Relaxed structures: amorphous Al69Zr21Ti10 oxide

A learned potential made each cell by melting and quenching, and DFT then relaxed it at 0 K.

A cell of the glass, with its volume free (Al26O63Ti4Zr8), relaxed in r2SCAN+rVV10:
101
Lattice="10.4653 0 0 0 10.4653 0 0 0 10.4653" pbc="T T T"
Al 6.392 1.246 0.124
Al 9.953 4.347 0.132
O 1.051 5.18 0.077
O 5.256 10.328 0.265
O 4.974 7.291 0.42
O 0.025 2.668 0.472
Al 1.716 1.83 0.59
O 7.867 2.331 0.597
Al 3.881 3.226 0.809
O 3.765 5 0.842
Al 3.671 9.984 0.807
O 5.462 2.586 0.948
Al 6.817 3.813 1.16
O 8.88 4.596 1.542
Al 2.047 5.084 1.596
O 9.88 0.491 1.731
O 2.8 0.773 1.681
O 7.341 7.972 1.728
O 2.378 3.178 1.798
O 2.184 6.863 1.94
Ti 3.988 7.33 1.966
O 4.191 9.131 2.347
Zr 9.109 2.402 2.365
O 0.754 4.574 2.782
O 6.621 3.888 2.882
Al 9.634 5.313 3.073
O 7.833 1.182 3.166
O 5.238 6.589 3.181
O 1.512 9.489 3.219
O 10.264 6.975 3.34
Ti 6.926 7.311 3.289
Al 0.068 10.463 3.27
Al 1.429 7.693 3.449
Zr 3.388 0.195 3.598
Al 1.99 3.451 3.65
O 3.174 4.853 3.705
O 0.278 1.745 3.754
O 9.088 3.763 4.04
O 8.111 6.011 4.051
O 3.314 2.215 4.153
O 3.056 7.508 4.162
O 9.383 9.576 4.228
O 5.353 0.739 4.318
Al 7.303 4.333 4.415
O 7.112 8.532 4.578
Zr 7.547 0.115 4.783
Ti 4.127 5.929 4.814
Ti 5.163 2.493 4.859
O 7.041 2.676 5.198
Al 10.021 2.703 5.235
Zr 9.451 7.739 5.205
O 1.148 3.577 5.265
O 5.779 4.915 5.313
O 0.979 7.875 5.417
O 2.906 10.127 5.481
Al 2.724 8.314 5.828
O 9.123 1.175 5.854
O 4.285 7.366 6.166
O 3.534 4.91 6.356
O 5.005 2.668 6.646
O 9.278 3.538 6.639
O 6.715 0.379 6.693
Al 2.088 3.983 6.681
O 8.997 9.002 6.795
Al 2.505 0.687 6.884
O 9.201 6.494 6.932
Zr 7.495 2.35 7.241
Al 5.223 4.616 7.183
O 0.942 0.081 7.309
Al 9.656 0.133 7.284
O 2.483 2.417 7.296
Al 9.738 4.927 7.531
O 2.768 8.583 7.608
O 6.964 4.255 7.709
O 1.042 4.91 7.764
Al 4.319 7.558 7.949
Al 5.555 0.048 7.981
O 3.88 0.553 7.976
Al 9.262 7.871 8.246
O 5.588 6.196 8.261
O 8.957 1.434 8.359
Al 3.979 2.345 8.425
O 5.517 8.835 8.494
O 6.052 1.595 8.844
O 4.439 4.028 8.753
O 0.46 7.362 8.85
Al 7.281 5.567 8.95
O 3.25 6.448 9.006
Zr 1.437 9.213 9.02
O 9.743 9.494 9.034
Al 1.575 6.02 9.062
O 9.044 4.85 9.173
O 7.87 7.311 9.23
Al 4.66 5.561 9.814
O 1.057 0.534 10.03
O 3.093 2.293 10.009
Zr 9.47 0.728 10.209
Zr 6.601 8.552 10.343
O 6.419 5.042 10.429
O 7.611 10.301 10.386
O 2.697 8.856 10.462

A cell of the glass, with its volume free (Al26O63Ti4Zr8), relaxed in r2SCAN+rVV10:
101
Lattice="10.3335 0 0 0 10.3335 0 0 0 10.3335" pbc="T T T"
Zr 6.941 4.978 0.192
O 3.575 2.708 0.271
O 3.26 5.856 0.344
Zr 6.166 8.438 0.307
O 2.481 8.638 0.29
Al 9.284 6.813 0.484
O 4.52 10.187 0.457
Al 9.354 9.556 0.618
O 0.092 0.621 0.71
O 0.686 6.602 0.795
Zr 8.636 2.211 0.882
O 7.474 6.901 1.071
Al 4.165 1.412 1.267
O 5.229 4.614 1.331
O 4.696 7.714 1.409
O 8.079 3.972 1.786
O 9.397 8.377 1.905
O 5.718 1.869 2.038
O 2.683 0.872 2.136
O 0.037 2.784 2.122
Al 0.959 1.254 2.21
O 6.922 9.083 2.15
Ti 4.133 6.039 2.256
Zr 3.285 9.018 2.253
O 8.322 0.977 2.473
O 9.17 6.195 2.628
Ti 0.663 7.077 2.678
Al 7.932 7.656 2.717
Al 6.494 0.355 2.845
O 2.668 7.039 2.763
O 1.261 8.99 2.782
Ti 5.379 3.426 3.235
Zr 9.537 4.325 3.311
O 1.026 5.309 3.255
O 4.797 10.038 3.257
O 3.64 4.468 3.403
O 5.307 6.451 3.577
O 0.455 0.823 3.904
Al 8.876 0.784 4.149
O 6.798 3.972 4.176
O 4.663 2.165 4.302
O 7.095 0.614 4.47
Al 2.208 4.698 4.515
O 0.21 7.454 4.532
O 7.505 7.608 4.513
Ti 0.868 9.188 4.618
Al 4.002 0.259 4.738
O 0.835 3.52 4.75
O 2.932 9.063 4.767
O 9.345 9.576 4.879
Al 5.959 6.923 5.086
O 8.991 5.064 5.248
O 2.682 1.229 5.524
O 8.959 1.866 5.597
Zr 0.744 1.925 5.813
O 1.788 6.122 5.834
Al 8.393 8.46 5.779
Al 7.429 4.335 5.91
O 5.174 0.418 6.148
Al 7.046 1.14 6.136
O 2.985 4.024 6.076
Al 10.244 6.102 6.057
O 5.062 7.993 6.17
Zr 4.203 2.474 6.337
O 6.247 2.92 6.421
O 6.292 5.71 6.362
O 1.12 9.077 6.559
Zr 2.885 7.935 6.671
O 7.415 9.548 6.749
O 9.359 7.467 6.898
Al 5.5 9.364 7.238
Al 2.237 5.06 7.379
O 0.379 4.984 7.505
O 8.037 4.062 7.636
O 3.681 6.213 7.605
O 1.23 2.137 7.74
O 7.293 1.367 7.904
Al 5.394 5.931 7.918
O 3.798 9.193 8.026
Al 0.041 8.468 8.052
O 4.235 1.867 8.179
Al 6.697 2.977 8.273
O 9.752 10.229 8.28
O 1.52 7.449 8.443
Al 7.871 10.198 8.54
Al 9.517 4.244 8.593
O 2.657 4.11 8.82
O 5.431 4.347 8.843
O 6.293 9.299 8.82
Al 2.738 2.34 8.96
Al 0.379 1.18 9.093
O 6.09 6.687 9.36
O 2.087 0.763 9.5
O 9.825 2.697 9.501
Al 3.25 9.813 9.569
O 9.436 8.232 9.682
O 8.917 5.372 9.833
O 7.163 3.005 9.991
Al 3.962 4.359 10.092
Al 2.05 7.013 10.113
O 7.979 0.139 10.326

A cell of the glass, with its volume free (Al26O61Ti3Zr8), relaxed in r2SCAN+rVV10:
98
Lattice="10.3669 0 0 0 10.3669 0 0 0 10.3669" pbc="T T T"
O 9.664 0.516 0.063
O 4.834 3.599 0.085
O 10.231 3.222 0.16
O 7.795 3.826 0.297
O 2.109 0.277 0.382
Al 6.252 4.654 0.563
O 6.954 1.183 0.8
O 2.857 8.041 0.796
O 2.325 2.744 1.112
O 0.177 8.54 1.057
Al 9.069 9.46 1.096
Zr 8.644 2.08 1.241
O 9.699 5.726 1.21
Ti 6.051 7.673 1.16
O 4.372 0.053 1.382
Al 3.899 3.81 1.623
O 2.715 5.242 1.706
Al 1.692 9.173 1.702
Al 3.013 1.214 1.824
O 7.155 6.455 1.858
Zr 0.802 4.172 2.018
O 5.451 4.602 2.164
Al 3.034 6.89 2.171
O 6.698 9.059 2.201
O 8.847 0.169 2.429
Zr 5.927 0.935 2.478
O 4.761 7.077 2.459
O 4.292 2.265 2.6
O 10.032 2.612 2.739
Al 8.731 6.042 2.69
O 2.184 0.12 2.933
O 1.766 7.756 3.102
O 7.607 2.203 3.348
O 8.906 7.727 3.265
Al 5.897 5.79 3.448
O 2.027 3.64 3.526
O 10.332 5.491 3.512
O 7.635 5.088 3.759
Al 7.367 8.59 3.8
Al 0.171 7.841 3.989
O 5.738 0.009 4.204
Zr 9.367 0.888 4.252
O 0.248 9.615 4.271
Al 7.858 3.553 4.513
O 6.385 7.31 4.596
O 4.887 4.94 4.756
Zr 1.978 0.188 5.05
Zr 3.208 3.723 5.006
O 8.122 9.615 4.993
Al 0.042 5.15 5.225
O 3.588 1.75 5.39
O 0.637 1.628 5.464
O 9.349 3.769 5.537
Al 4.891 0.54 5.613
O 10.264 6.956 5.609
O 6.666 3.245 5.724
O 1.585 4.708 5.907
O 3.738 9.632 5.88
O 8.545 1.349 6.179
Al 6.116 7.292 6.323
Al 5.546 4.346 6.514
O 1.462 9.172 6.452
Al 7.611 10.103 6.594
O 6.141 0.731 6.807
Al 9.899 2.475 6.916
O 3.812 4.402 6.951
Al 0.483 7.851 7.025
Al 3.092 8.464 7.048
Al 7.077 2.256 7.181
O 6.268 5.766 7.233
O 4.598 7.516 7.212
O 7.09 8.43 7.24
O 1.967 6.982 7.443
Zr 2.082 4.895 7.93
O 5.751 3.168 7.955
O 0.351 1.125 8.074
O 8.457 2.854 8.107
O 0.339 3.777 8.086
O 8.064 10.318 8.354
Al 5.09 6.319 8.519
O 10.099 8.485 8.479
O 2.72 3.032 8.816
O 2.949 8.877 8.791
Al 9.752 10.211 8.777
Al 4.468 2.722 9.006
O 8.915 5.794 8.992
Al 7.163 8.916 8.977
O 4.341 0.967 9.083
O 3.526 5.951 9.181
Al 9.071 4.041 9.257
Al 2.457 7.318 9.532
Zr 1.284 1.983 9.701
O 1.059 6.259 9.67
O 5.611 8.804 9.851
O 5.992 6.207 10.036
Ti 3.999 9.906 9.991
Ti 9.75 6.881 10.092
O 8.162 8.346 10.355

A cell of the glass, with its volume free (Al26O63Ti4Zr8), relaxed in r2SCAN+rVV10:
101
Lattice="10.454 0 0 0 10.454 0 0 0 10.454" pbc="T T T"
Al 5.489 6.597 0.018
O 5.033 2.642 0.059
O 8.605 5.111 0.212
O 0.458 9.327 0.15
Zr 10.002 3.587 0.278
Zr 6.929 1.418 0.406
Zr 3.352 1.387 0.595
Al 4.352 4.181 0.72
Al 0.004 0.436 0.936
O 2.693 3.366 0.935
O 5.862 5.135 0.98
Ti 2.096 8.047 1.088
O 3.051 9.784 1.175
O 8.493 0.259 1.256
O 8.795 7.857 1.328
Ti 4.932 9.215 1.263
O 7.814 2.982 1.365
O 6.087 7.72 1.44
Al 7.454 4.703 1.48
O 5.36 0.812 1.681
O 1.475 1.294 1.7
O 3.612 7.555 2.057
O 0.962 7.193 2.184
O 0.003 3.487 2.307
Al 7.527 7.509 2.437
O 4.038 4.371 2.612
O 0.03 10.002 2.645
Zr 2.123 3.241 2.948
O 7.595 5.792 2.883
Al 8.773 10.203 2.924
O 4.85 9.498 3.129
O 3.359 1.446 3.333
Al 5.049 0.882 3.435
Zr 1.743 0.101 3.552
O 7.789 8.891 3.606
Al 9.714 2.721 3.736
Al 0.603 6.404 3.674
Al 4.048 7.983 3.818
O 8.654 1.255 3.875
O 5.792 2.735 3.901
O 1.409 4.876 4.012
Ti 4.84 4.3 4.212
O 0.836 1.991 4.315
O 9.466 6.339 4.429
O 8.397 3.635 4.482
O 2.72 8.985 4.522
O 6.237 0.505 4.706
Al 7.279 2.1 4.738
Al 7.963 5.359 4.682
O 3.784 6.327 4.685
O 5.589 7.924 4.872
O 3.32 3.485 4.976
O 6.203 5.313 5.028
Al 6.675 9.271 4.991
O 1.188 7.086 5.25
O 0.684 10.124 5.29
Zr 2.341 5.398 5.942
Al 5.168 6.552 5.956
Al 1.502 8.7 6
Al 0.536 1.209 6.131
Al 9.865 6.706 6.146
O 7.311 2.104 6.5
O 8.207 6.072 6.548
O 2.389 1.153 6.566
Al 3.2 2.689 6.556
O 10.196 2.717 6.584
O 7.396 9.198 6.61
O 4.334 5.135 6.75
O 10.217 8.299 6.82
O 0.249 5.476 7.095
O 9.662 0.557 7.304
O 2.076 3.763 7.253
Al 8.998 9.423 7.333
O 4.953 7.584 7.435
O 2.576 9.021 7.483
O 5.071 0.07 7.638
Al 6.022 1.594 7.628
O 4.632 2.69 7.563
O 2.348 6.521 7.65
Al 8.723 2.076 7.665
Al 3.271 0.145 7.771
Al 0.37 3.855 7.781
Al 4.844 4.389 8.256
O 6.556 4.377 8.378
Al 3.396 7.647 8.477
Zr 6.247 8.847 8.54
O 9.155 3.591 8.575
Zr 8.092 5.481 8.578
Al 1.045 6.207 8.842
O 7.313 1.512 8.855
O 8.341 9.174 8.964
O 9.89 6.89 9.186
O 2.89 0.887 9.279
O 6.857 6.971 9.346
O 0.858 4.538 9.463
O 4.241 5.292 9.677
O 2.093 7.241 9.918
O 4.527 8.064 9.854
O 10.082 1.719 10.226
Ti 9.431 8.319 10.223
O 6 9.983 10.252

A cell of the glass, with its volume free (Al26O63Ti4Zr8), relaxed in r2SCAN+rVV10:
101
Lattice="10.4042 0 0 0 10.4042 0 0 0 10.4042" pbc="T T T"
O 5.286 3.284 0.048
Zr 6.889 1.299 0.071
O 8.888 0.241 0.187
Ti 9.476 4.216 0.164
O 4.767 7.415 0.173
Al 2.071 4.009 0.291
O 3.463 5.066 0.519
Al 8.187 6.644 0.507
O 9.562 7.767 0.762
O 6.248 9.83 0.812
Zr 1.92 0.745 1.04
O 0.67 4.247 1.317
Al 4.479 3.85 1.557
O 8.712 5.249 1.647
O 7.697 1.822 1.809
Al 5.364 6.901 1.832
O 7.08 7.367 1.763
O 0.309 1.65 1.895
O 2.822 3.029 1.977
Al 9.135 0.814 2.11
O 0.927 9.539 2.089
Al 9.895 8.462 2.257
O 3.333 0.41 2.437
Al 6.766 9.09 2.353
O 5.131 5.271 2.499
O 8.54 9.517 2.524
O 5.19 2.492 2.621
O 5.057 8.312 2.82
Ti 1.122 3.542 3.152
Al 8.563 4.841 3.352
O 6.093 0.003 3.452
Ti 6.782 1.759 3.513
Al 3.64 2.07 3.537
O 7.176 3.855 3.632
Al 4.295 9.729 3.605
O 0.166 7.849 3.74
Al 1.346 9.209 3.778
O 8.664 1.167 3.909
O 9.819 3.728 4.066
Al 5.594 4.463 4.079
O 1.781 4.853 4.083
O 2.873 8.674 4.338
O 1.935 2.301 4.384
O 4.1 3.652 4.537
O 8.613 6.144 4.582
O 3.909 0.683 4.774
O 0.768 0.002 4.954
Al 9.441 0.294 5.197
O 6.162 2.12 5.19
Al 9.839 7.368 5.297
O 5.982 5.531 5.435
Al 2.827 4.398 5.507
O 8.934 9.005 5.532
Al 9.657 3.467 5.837
Al 2.745 7.812 5.943
Zr 2.363 0.994 6.067
Al 7.68 5.764 6.137
O 3.32 6.02 6.061
O 1.027 7.259 6.189
O 4.516 8.199 6.276
O 9.2 1.72 6.374
O 8.114 4.05 6.493
Al 4.979 6.448 6.622
O 6.649 10.236 6.664
Zr 7.116 2.173 6.836
O 0.482 4.292 6.796
O 9.107 6.759 6.905
O 2.909 3.215 6.999
O 2.322 9.416 7.085
Al 5.007 9.697 7.107
O 6.696 6.936 7.238
Zr 7.846 8.702 7.246
O 4.115 0.822 7.356
O 1.058 1.595 7.528
O 5.909 3.364 8.017
Zr 0.543 6.3 8.031
Al 1.363 3.326 8.069
O 9.27 9.748 8.103
O 4.818 5.956 8.396
O 7.689 1.347 8.619
O 5.422 8.841 8.619
Zr 9.788 1.185 8.73
Zr 4.189 2.354 8.673
O 2.505 7.282 8.712
Ti 1.89 9.055 8.859
O 1.785 4.845 9.037
O 0.284 8.066 8.987
Al 6.118 7.169 9.065
O 10.382 3.048 9.325
O 7.797 8.026 9.381
Al 6.478 4.198 9.522
O 9.488 5.66 9.546
Al 3.596 6.259 9.624
O 0.828 0.046 9.744
O 5.003 0.858 9.726
O 2.493 2.464 9.827
Al 9.31 8.955 9.818
O 6.825 5.808 10.015
O 7.893 3.35 10.13
Al 4.838 9.443 10.202
O 3.064 9.581 10.251

A cell of the glass, with its volume free (Al26O63Ti4Zr8), relaxed in r2SCAN+rVV10:
101
Lattice="10.3286 0 0 0 10.3286 0 0 0 10.3286" pbc="T T T"
Al 3.581 7.244 0.019
O 1.341 4.183 0.069
Al 0.93 2.363 0.281
O 5.108 6.366 0.362
Al 5.913 1.133 0.547
O 7.743 7.52 0.589
Al 9.559 7.713 0.625
O 3.529 8.9 0.661
O 6.606 4.515 0.817
O 1.011 10.291 0.823
Al 8.038 3.431 0.951
O 9.622 2.49 1.071
Al 0.911 5.686 1.158
O 2.659 6.099 1.173
O 4.008 3.841 1.334
O 4.45 0.983 1.573
O 7.076 1.92 1.624
Al 5.318 5.24 1.801
O 9.079 9.151 1.831
Al 3.379 2.341 2.016
O 0.356 7.27 1.973
O 1.63 2.316 2.057
Al 4.044 9.644 2.181
O 8.647 4.314 2.473
Ti 0.436 9.771 2.499
O 6.472 6.323 2.737
Zr 7.338 8.198 2.706
O 0.892 4.841 2.792
O 5.554 9.079 2.9
Zr 10.137 2.908 3.002
O 2.528 9.698 3.109
Al 6.932 2.102 3.422
O 4.31 5.314 3.385
O 10.16 0.752 3.545
O 6.264 3.746 3.46
Ti 2.522 5.435 3.542
Al 7.573 5.227 3.603
O 3.69 2.509 3.8
O 8.589 6.871 3.791
Al 0.09 7.004 3.763
O 2.038 7.044 3.991
O 0.241 8.742 4.241
O 8.435 2.468 4.257
Al 4.749 3.85 4.296
O 6.05 1.058 4.511
O 7.884 9.441 4.503
O 0.611 2.97 4.98
Zr 2.417 8.824 5.051
O 2.483 4.52 5.174
Al 9.534 9.933 5.201
Zr 2.347 1.955 5.303
O 10.282 6.06 5.293
Ti 6.064 9.774 5.323
O 7.517 5.125 5.404
O 4.286 9.342 5.415
O 1.579 0.227 5.607
Al 8.837 2.592 5.945
Al 0.674 4.593 5.898
O 6.493 7.745 5.936
O 5.014 3.952 5.993
Zr 8.458 6.988 6.151
O 9.408 1.006 6.418
Al 6.601 4.315 6.646
O 3.885 6.551 6.602
O 9.463 8.721 6.665
O 9.596 3.895 6.8
O 1.62 8.022 6.8
O 7.292 2.706 6.951
O 3.107 2.355 7.057
O 6.092 0.005 7.218
Zr 3.463 4.632 7.274
Al 5.501 7.149 7.293
O 1.441 4.938 7.465
O 6.016 5.478 7.879
O 8.701 6.117 7.926
Al 2.801 7.331 7.88
Al 6.871 1.386 8.032
Al 0.384 8.618 8.025
Al 9.853 1.012 8.174
O 0.9 10.29 8.377
O 4.354 8.006 8.484
O 6.743 8.023 8.515
O 3.808 0.123 8.718
Al 3.756 1.921 8.748
Zr 10.054 4.55 8.744
Al 5.299 9.467 8.687
O 8.244 0.533 8.811
O 0.099 2.466 8.943
O 3.863 3.676 9.006
O 3.095 5.97 9.039
O 5.66 1.869 9.252
O 1.837 8.139 9.255
O 9.508 8.577 9.397
Al 7.811 9.108 9.475
O 8.256 4.083 9.581
Zr 7.061 5.908 9.7
Ti 2.235 9.992 9.796
O 2.48 1.658 10.008
O 6.287 9.857 10.201
Al 3.12 4.637 10.305
O 10.013 6.075 10.264
